Relaxed surfaces of PrNi2Sb2 (P4/nmm)

Miller indices refer to the conventional cell with roughly a = 4.4 Å, c = 9.9 Å. A slab's termination, or an adsorbate's site, needn't be the most stable one. Unless it was free, the lattice is the bulk crystal's, which may come from another functional.

A (100) slab (12 Ni, 6 Pr and 12 Sb atoms), relaxed in r2SCAN:
30
Lattice="4.4646 0 0 0 10.0023 0 0 0 26.7214" pbc="T T F"
Sb 3.348 5.105 7.428
Sb 1.116 1.294 7.622
Ni 1.116 3.873 7.806
Pr 1.116 7.628 8.051
Ni 3.348 0.221 8.24
Ni 1.116 0.008 9.825
Pr 3.348 2.517 9.907
Ni 3.348 6.224 9.866
Sb 1.116 5.04 9.95
Sb 3.348 8.751 10.229
Sb 1.116 1.279 12.098
Ni 1.116 3.826 12.217
Sb 3.348 5.051 12.198
Pr 1.116 7.607 12.36
Ni 3.348 0.018 12.463
Ni 1.116 9.984 14.259
Pr 3.348 2.396 14.362
Sb 1.116 4.951 14.524
Ni 3.348 6.176 14.505
Sb 3.348 8.723 14.623
Sb 1.116 1.251 16.492
Sb 3.348 4.962 16.771
Pr 1.116 7.485 16.815
Ni 1.116 3.778 16.856
Ni 3.348 9.994 16.897
Ni 1.116 9.782 18.482
Pr 3.348 2.374 18.671
Ni 3.348 6.13 18.916
Sb 3.348 8.708 19.099
Sb 1.116 4.898 19.293

A (112) slab (16 Ni, 8 Pr and 16 Sb atoms), relaxed in r2SCAN:
40
Lattice="6.3138 0 0 0 11.8284 0 0 0 24.9297" pbc="T T F"
Sb 0 10.336 7.816
Sb 1.653 2.502 8.023
Sb 4.661 2.502 8.023
Ni 0 4.281 8.205
Pr 3.157 11.346 8.585
Pr 3.157 5.518 8.757
Ni 0 0.769 9.04
Ni 1.267 8.516 8.959
Ni 5.046 8.516 8.959
Sb 0 6.428 9.294
Ni 3.157 2.717 10.184
Sb 3.157 8.728 10.522
Sb 1.572 0.912 11.032
Sb 4.742 0.912 11.032
Pr 0 3.814 11.143
Ni 1.707 6.76 11.196
Ni 4.607 6.76 11.196
Pr 0 9.763 11.224
Sb 3.157 4.747 11.813
Ni 3.157 10.888 11.854
Ni 0 0.973 13.076
Sb 0 7.113 13.116
Pr 3.157 2.098 13.705
Ni 1.45 5.101 13.733
Ni 4.864 5.101 13.733
Pr 3.157 8.046 13.786
Sb 1.585 10.949 13.898
Sb 4.729 10.949 13.898
Sb 0 3.132 14.408
Ni 0 9.143 14.745
Sb 3.157 5.432 15.635
Ni 3.157 11.092 15.889
Ni 1.889 3.345 15.97
Ni 4.424 3.345 15.97
Pr 0 6.342 16.173
Pr 0 0.515 16.345
Ni 3.157 7.58 16.725
Sb 1.504 9.359 16.906
Sb 4.81 9.359 16.906
Sb 3.157 1.524 17.114

A (101) slab (12 Ni, 6 Pr and 12 Sb atoms), relaxed in r2SCAN:
30
Lattice="4.4646 0 0 0 10.9534 0 0 0 27.6925" pbc="T T F"
Pr 3.348 5.681 8.292
Sb 3.348 2.458 8.492
Sb 3.348 8.948 9.108
Ni 1.116 7.724 9.239
Ni 1.116 3.565 9.264
Ni 3.348 0.356 10.105
Sb 1.116 1.4 10.538
Sb 1.116 5.658 10.598
Ni 3.348 6.982 10.773
Pr 1.116 9.126 11.762
Pr 3.348 3.598 11.852
Sb 3.348 0.406 12.729
Ni 1.116 5.945 13.11
Ni 1.116 1.515 13.174
Sb 3.348 7.216 13.343
Sb 1.116 3.772 14.349
Ni 3.348 9.474 14.519
Ni 3.348 5.044 14.583
Sb 1.116 10.582 14.963
Pr 1.116 7.391 15.841
Pr 3.348 1.863 15.93
Ni 1.116 4.007 16.92
Sb 3.348 5.331 17.095
Sb 3.348 9.588 17.155
Ni 1.116 10.632 17.588
Ni 3.348 7.424 18.429
Ni 3.348 3.264 18.453
Sb 1.116 2.041 18.585
Sb 1.116 8.531 19.2
Pr 1.116 5.308 19.4

A (103) slab (16 Ni, 8 Pr and 16 Sb atoms), relaxed in r2SCAN:
40
Lattice="4.4646 0 0 0 16.7163 0 0 0 24.9098" pbc="T T F"
Sb 3.348 5.998 7.58
Ni 3.348 3.467 8.107
Sb 1.116 11.339 8.283
Ni 1.116 13.807 8.451
Sb 3.348 14.905 8.628
Pr 1.116 0.499 8.654
Ni 1.116 6.521 8.732
Sb 1.116 4.034 8.836
Pr 3.348 9.057 8.788
Ni 3.348 12.354 9.101
Sb 3.348 2.176 10.284
Ni 1.116 10.373 10.69
Sb 1.116 7.857 10.827
Ni 3.348 16.358 10.793
Pr 3.348 5.451 11.112
Pr 1.116 13.689 11.106
Ni 1.116 2.905 11.215
Sb 3.348 11.26 11.547
Sb 1.116 0.372 11.839
Ni 3.348 8.741 11.765
Ni 1.116 6.806 13.144
Sb 3.348 15.175 13.07
Sb 1.116 4.287 13.363
Ni 3.348 12.641 13.695
Pr 3.348 1.858 13.804
Pr 1.116 10.096 13.798
Sb 3.348 7.69 14.083
Ni 1.116 15.905 14.117
Ni 3.348 5.174 14.219
Sb 1.116 13.371 14.626
Ni 1.116 3.193 15.809
Pr 1.116 6.49 16.122
Sb 3.348 11.513 16.074
Ni 3.348 9.026 16.178
Sb 1.116 0.642 16.282
Pr 3.348 15.048 16.256
Ni 3.348 1.74 16.459
Sb 3.348 4.208 16.626
Ni 1.116 12.08 16.802
Sb 1.116 9.548 17.33
